Relaxed point defects in Ti3SiN (Cmcm)

Each is one defect in a periodic cell, named by the atoms that it adds and removes. Nearby atoms may have rearranged, and its site needn't be the most stable one. Unless it was free, the lattice is the bulk crystal's, which may come from another functional.

One Ti vacancy (N12Si12Ti35), relaxed in r2SCAN:
59
Lattice="-9.3687 0 0 0 -10.3686 0 4.6843 5.1843 8.0374" pbc="T T T"
N -6.266 -10.349 0.017
N -3.103 -10.349 0.017
N -7.805 -5.168 0.001
N -4.684 -5.182 0.028
N -1.564 -5.168 0.001
Ti -6.269 -6.532 0.424
Ti -3.099 -6.532 0.424
Ti 0 -6.479 0.369
Ti -7.859 -1.314 0.38
Ti -4.684 -1.321 0.38
Ti -1.51 -1.314 0.38
Si -7.98 -7.918 2.009
Si -1.389 -7.918 2.009
Si -4.684 -7.823 2.009
Ti -7.805 -4.648 2.009
Ti -4.684 -4.64 2.009
Ti -1.564 -4.648 2.009
Si -6.26 -2.587 2.009
Si -3.108 -2.587 2.009
Si 0 -2.65 2.009
Ti -6.243 0.553 2.009
Ti -3.126 0.553 2.009
Ti -6.269 -6.532 3.594
Ti -3.099 -6.532 3.594
Ti 0 -6.479 3.65
Ti -4.684 -1.321 3.638
Ti -1.51 -1.314 3.639
Ti 1.51 -1.314 3.639
N -4.684 -5.182 3.99
N -1.564 -5.168 4.018
N 1.564 -5.168 4.018
N -6.266 0.02 4.002
N -3.103 0.02 4.002
N 0 -0.021 4.107
Ti -6.237 -3.824 4.389
Ti -3.132 -3.824 4.389
Ti 0 -3.812 4.419
Ti -1.509 1.327 4.403
Ti 1.509 1.327 4.403
Ti -4.684 1.361 4.397
Ti -4.684 -5.746 5.962
Ti -1.574 -5.673 6.037
Ti 1.574 -5.673 6.037
Si -1.593 -2.555 6.042
Si 1.593 -2.555 6.042
Si -4.684 -2.521 6.022
Ti -3.111 -0.488 6.02
Ti 3.111 -0.488 6.02
Si -3.091 2.629 6.014
Si 3.091 2.629 6.014
Si 0 2.664 6.034
Ti 0 -0.562 6.094
Ti -4.684 1.372 7.637
Ti -3.175 -3.857 7.653
Ti 3.175 -3.857 7.653
Ti 0 -3.823 7.659
Ti -1.553 1.36 7.667
Ti 1.553 1.36 7.667
N -4.684 -5.206 7.949

One Si vacancy (N12Si11Ti36, net moment 0.7 μB), relaxed in r2SCAN:
59
Lattice="-9.3687 0 0 0 -10.3686 0 4.6843 5.1843 8.0374" pbc="T T T"
N -6.258 -0.013 0.012
N -3.11 -0.013 0.012
N 0 -0.005 0.035
Ti -6.237 -6.529 0.374
Ti -3.131 -6.529 0.374
Ti 0 -6.535 0.391
Ti -4.684 -1.359 0.407
Ti -7.826 -1.331 0.423
Ti -1.543 -1.331 0.423
Si -7.782 -7.791 2.009
Si -4.684 -7.807 2.009
Si -1.586 -7.791 2.009
Ti -7.824 -4.686 2.009
Ti -1.545 -4.686 2.009
Ti -4.684 -4.646 2.009
Si -6.301 -2.657 2.009
Si -3.068 -2.657 2.009
Ti -6.235 0.533 2.009
Ti -3.134 0.533 2.009
Ti 0 0.607 2.009
Ti -6.237 -6.529 3.644
Ti -3.131 -6.529 3.644
Ti 0 -6.535 3.628
Ti -4.684 -1.359 3.612
Ti -1.543 -1.331 3.596
Ti 1.543 -1.331 3.596
N -4.684 -5.172 4.023
N -1.561 -5.186 4.024
N 1.561 -5.186 4.024
N -6.258 -0.013 4.007
N -3.11 -0.013 4.007
N 0 -0.005 3.984
Ti -6.266 -3.827 4.388
Ti -3.103 -3.827 4.388
Ti -4.684 1.336 4.406
Ti -1.566 1.354 4.407
Ti 1.566 1.354 4.407
Ti 0 -3.878 4.46
Ti -4.684 -5.678 6.039
Ti -1.566 -5.72 6.041
Ti 1.566 -5.72 6.041
Si -4.684 -2.562 6.016
Si -1.549 -2.541 6.025
Si 1.549 -2.541 6.025
Ti -3.119 -0.536 6.015
Ti 0 -0.494 6.017
Ti 3.119 -0.536 6.015
Si -3.135 2.643 6.031
Si 0 2.622 6.04
Si 3.135 2.643 6.031
Ti -3.119 -3.83 7.649
Ti 3.119 -3.83 7.649
Ti -4.684 1.307 7.597
Ti 0 -3.848 7.65
Ti -1.582 1.358 7.668
Ti 1.582 1.358 7.668
N -3.124 -0.001 8.032
N 0 0.013 8.034
N 3.124 -0.001 8.032

One N vacancy (N11Si12Ti36), relaxed in r2SCAN:
59
Lattice="-9.3687 0 0 0 -10.3686 0 4.6843 5.1843 8.0374" pbc="T T T"
N -7.808 -5.184 0
N -4.684 -5.184 0
N -1.561 -5.184 0
N -6.215 0 0
N -3.153 0 0
Ti -6.252 -6.545 0.373
Ti -3.116 -6.545 0.373
Ti 0 -6.544 0.39
Ti -7.707 -1.377 0.381
Ti -4.684 -1.351 0.385
Ti -1.662 -1.377 0.381
Si -7.807 -7.816 2.018
Si -4.684 -7.804 2.015
Si -1.562 -7.816 2.018
Ti -7.818 -4.651 2.01
Ti -4.684 -4.695 2.015
Ti -1.551 -4.651 2.01
Si -6.228 -2.649 2.016
Si -3.141 -2.649 2.016
Si 0 -2.576 1.964
Ti -6.244 0.519 2.008
Ti -3.124 0.519 2.008
Ti 0 0.493 1.955
Ti 0 -6.528 3.629
Ti -4.684 -1.356 3.645
Ti -1.57 -1.361 3.64
Ti 1.57 -1.361 3.64
Ti -6.242 -6.525 3.656
Ti -3.127 -6.525 3.656
N -1.561 -5.179 4.024
N 1.561 -5.179 4.024
N -6.245 -0.005 4.014
N -3.124 -0.005 4.014
N 0 -0.002 3.978
N -4.684 -5.182 4.06
Ti -6.255 -3.823 4.398
Ti -3.114 -3.823 4.398
Ti 0 -3.829 4.392
Ti -4.684 1.343 4.408
Ti -1.558 1.34 4.382
Ti 1.558 1.34 4.382
Ti -1.56 -5.703 6.03
Ti 1.56 -5.703 6.03
Si -1.543 -2.536 6.022
Si 1.543 -2.536 6.022
Ti -3.133 -0.533 6.028
Ti 0 -0.489 6.022
Ti 3.133 -0.533 6.028
Si -3.122 2.632 6.02
Si 0 2.62 6.023
Si 3.122 2.632 6.02
Ti -4.684 -5.677 6.083
Si -4.684 -2.608 6.073
Ti -4.684 1.359 7.648
Ti -3.022 -3.807 7.657
Ti 0 -3.834 7.653
Ti 3.022 -3.807 7.657
Ti -1.568 1.36 7.664
Ti 1.568 1.36 7.664
